Relaxed crystal structures

Sr4N2ICl (R-3m), relaxed in r2SCAN+rVV10:
{"group": "R-3m", "cell": {"a": 3.936, "c": 44.016}, "sites": [["Sr", "6c", 0, 0, 0.1182], ["Sr", "6c", 0, 0, 0.3914], ["N", "6c", 0, 0, 0.2451], ["I", "3a", 0, 0, 0], ["Cl", "3b", 0, 0, 0.5]]}

Sr8(CN2)Te7 (R-3m), relaxed in r2SCAN+rVV10:
{"group": "R-3m", "cell": {"a": 9.168, "c": 24.106}, "sites": [["C", "3a", 0, 0, 0], ["N", "6c", 0, 0, 0.0512], ["Te", "3b", 0, 0, 0.5], ["Te", "9e", 0.5, 0, 0], ["Te", "9d", 0.5, 0, 0.5], ["Sr", "18h", 0.1609, -0.1609, 0.0851], ["Sr", "6c", 0, 0, 0.2502]]}

LiSr4N2I3 (R-3m), relaxed in r2SCAN+rVV10:
{"group": "R-3m", "cell": {"a": 4.02, "c": 56.553}, "sites": [["I", "3a", 0, 0, 0], ["Sr", "6c", 0, 0, 0.0909], ["I", "6c", 0, 0, 0.1974], ["Sr", "6c", 0, 0, 0.2886], ["N", "6c", 0, 0, 0.4011], ["Li", "3b", 0, 0, 0.5]]}

LiSr2NI2 (P-3m1), relaxed in r2SCAN+rVV10:
{"group": "P-3m1", "cell": {"a": 4.041, "c": 11.154}, "sites": [["Li", "1a", 0, 0, 0], ["I", "2d", "1/3", "2/3", 0.1555], ["Sr", "2d", "1/3", "2/3", 0.6167], ["N", "1b", 0, 0, 0.5]]}

Sr4PNI2 (P2/m), relaxed in r2SCAN+rVV10:
{"group": "P2/m", "cell": {"a": 7.374, "b": 4.254, "c": 8.139, "beta": 107.74}, "sites": [["N", "1a", 0, 0, 0], ["P", "1e", 0.5, 0.5, 0], ["I", "1g", 0.5, 0, 0.5], ["I", "1f", 0, 0.5, 0.5], ["Sr", "2m", 0.7569, 0, 0.1828], ["Sr", "2n", 0.209, 0.5, 0.1809]]}

Sr4PNI2 (P2/m), relaxed in r2SCAN:
{"group": "P2/m", "cell": {"a": 7.413, "b": 4.279, "c": 8.199, "beta": 107.72}, "sites": [["N", "1a", 0, 0, 0], ["P", "1e", 0.5, 0.5, 0], ["I", "1g", 0.5, 0, 0.5], ["I", "1f", 0, 0.5, 0.5], ["Sr", "2m", 0.7565, 0, 0.1814], ["Sr", "2n", 0.209, 0.5, 0.18]]}

NaSr4N2I3 (R-3m), relaxed in r2SCAN+rVV10:
{"group": "R-3m", "cell": {"a": 4.047, "c": 57.941}, "sites": [["I", "3a", 0, 0, 0], ["Sr", "6c", 0, 0, 0.0883], ["I", "6c", 0, 0, 0.2014], ["Sr", "6c", 0, 0, 0.2899], ["N", "6c", 0, 0, 0.3993], ["Na", "3b", 0, 0, 0.5]]}

NaSr6N3I4 (R-3m), relaxed in r2SCAN+rVV10:
{"group": "R-3m", "cell": {"a": 4.031, "c": 81.071}, "sites": [["Na", "3a", 0, 0, 0], ["N", "6c", 0, 0, 0.0722], ["Sr", "6c", 0, 0, 0.1506], ["I", "6c", 0, 0, 0.2139], ["Sr", "6c", 0, 0, 0.2772], ["I", "6c", 0, 0, 0.3583], ["Sr", "6c", 0, 0, 0.4216], ["N", "3b", 0, 0, 0.5]]}

Sr8PN3I4 (R-3m), relaxed in r2SCAN:
{"group": "R-3m", "cell": {"a": 8.299, "c": 23.352}, "sites": [["P", "3a", 0, 0, 0], ["N", "9e", 0.5, 0, 0], ["I", "3b", 0, 0, 0.5], ["I", "9d", 0.5, 0, 0.5], ["Sr", "6c", 0, 0, 0.2748], ["Sr", "18h", 0.4886, -0.4886, 0.2752]]}

NaSr8N4I5 (P-3m1), relaxed in r2SCAN:
{"group": "P-3m1", "cell": {"a": 4.044, "c": 34.972}, "sites": [["Na", "1a", 0, 0, 0], ["I", "2d", "1/3", "2/3", 0.0585], ["Sr", "2d", "1/3", "2/3", 0.8685], ["N", "2c", 0, 0, 0.1689], ["Sr", "2d", "1/3", "2/3", 0.2063], ["I", "2d", "1/3", "2/3", 0.7207], ["Sr", "2c", 0, 0, 0.3522], ["N", "2d", "1/3", "2/3", 0.3896], ["Sr", "2d", "1/3", "2/3", 0.573], ["I", "1b", 0, 0, 0.5]]}

NaSr8N4I5 (P-3m1), relaxed in r2SCAN+rVV10:
{"group": "P-3m1", "cell": {"a": 4.022, "c": 34.717}, "sites": [["Na", "1a", 0, 0, 0], ["I", "2d", "1/3", "2/3", 0.0584], ["Sr", "2d", "1/3", "2/3", 0.8687], ["N", "2c", 0, 0, 0.1689], ["Sr", "2d", "1/3", "2/3", 0.2064], ["I", "2d", "1/3", "2/3", 0.7208], ["Sr", "2c", 0, 0, 0.352], ["N", "2d", "1/3", "2/3", 0.3896], ["Sr", "2d", "1/3", "2/3", 0.5728], ["I", "1b", 0, 0, 0.5]]}
